Relaxed crystal structures

Mg6SeS5 (C2/m), relaxed in r2SCAN:
{"group": "C2/m", "cell": {"a": 6.43, "b": 11.138, "c": 6.428, "beta": 109.47}, "sites": [["Mg", "4i", 0.2568, 0, 0.7463], ["Mg", "8j", 0.245, 0.3293, 0.7475], ["Se", "2a", 0, 0, 0], ["S", "2d", 0, 0.5, 0.5], ["S", "4g", 0, 0.3336, 0], ["S", "4h", 0, 0.1667, 0.5]]}

Ba5OS4 (I4), relaxed in r2SCAN:
{"group": "I4", "cell": {"a": 9.856, "c": 6.382}, "sites": [["Ba", "2a", 0, 0, 0], ["Ba", "8c", 0.0903, 0.2797, 0.4521], ["O", "2a", 0, 0, 0.397], ["S", "8c", 0.0953, 0.3, 0.9485]]}

Ba5OS4 (R-3m), relaxed in r2SCAN:
{"group": "R-3m", "cell": {"a": 4.406, "c": 54.253}, "sites": [["O", "3a", 0, 0, 0], ["Ba", "3b", 0, 0, 0.5], ["Ba", "6c", 0, 0, 0.3069], ["Ba", "6c", 0, 0, 0.0965], ["S", "6c", 0, 0, 0.3947], ["S", "6c", 0, 0, 0.2018]]}

Rb2S2 (P-62m), relaxed in r2SCAN:
{"group": "P-62m", "cell": {"a": 8.907, "c": 6.094}, "sites": [["Rb", "3f", 0.3048, 0, 0], ["Rb", "3g", 0.6406, 0, 0.5], ["S", "2e", 0, 0, 0.3259], ["S", "4h", "1/3", "2/3", 0.1754]]}

CaS (Fm-3m), relaxed in r2SCAN:
{"group": "Fm-3m", "cell": {"a": 5.696}, "sites": [["Ca", "4a", 0, 0, 0], ["S", "4b", 0.5, 0.5, 0.5]]}

BaMg2S3 (Immm), relaxed in r2SCAN:
{"group": "Immm", "cell": {"a": 4.102, "b": 5.214, "c": 12.988}, "sites": [["Ba", "2a", 0, 0, 0], ["Mg", "4i", 0, 0, 0.3098], ["S", "2c", 0.5, 0.5, 0], ["S", "4j", 0.5, 0, 0.1996]]}

Mg5SeS4 (I4/mmm), relaxed in r2SCAN:
{"group": "I4/mmm", "cell": {"a": 3.722, "c": 26.274}, "sites": [["Mg", "2a", 0, 0, 0], ["Mg", "4e", 0, 0, 0.2003], ["Mg", "4e", 0, 0, 0.3964], ["Se", "2b", 0, 0, 0.5], ["S", "4e", 0, 0, 0.1018], ["S", "4e", 0, 0, 0.2989]]}

Mg5SeS4 (C2/m), relaxed in r2SCAN:
{"group": "C2/m", "cell": {"a": 12.332, "b": 3.717, "c": 9.111, "beta": 119.49}, "sites": [["Se", "2a", 0, 0, 0], ["S", "4i", 0.8005, 0, 0.2022], ["S", "4i", 0.6004, 0, 0.4024], ["Mg", "2c", 0, 0, 0.5], ["Mg", "4i", 0.2031, 0, 0.3064], ["Mg", "4i", 0.3963, 0, 0.1052]]}

BaS (Fm-3m), relaxed in r2SCAN:
{"group": "Fm-3m", "cell": {"a": 6.425}, "sites": [["Ba", "4a", 0, 0, 0], ["S", "4b", 0.5, 0.5, 0.5]]}
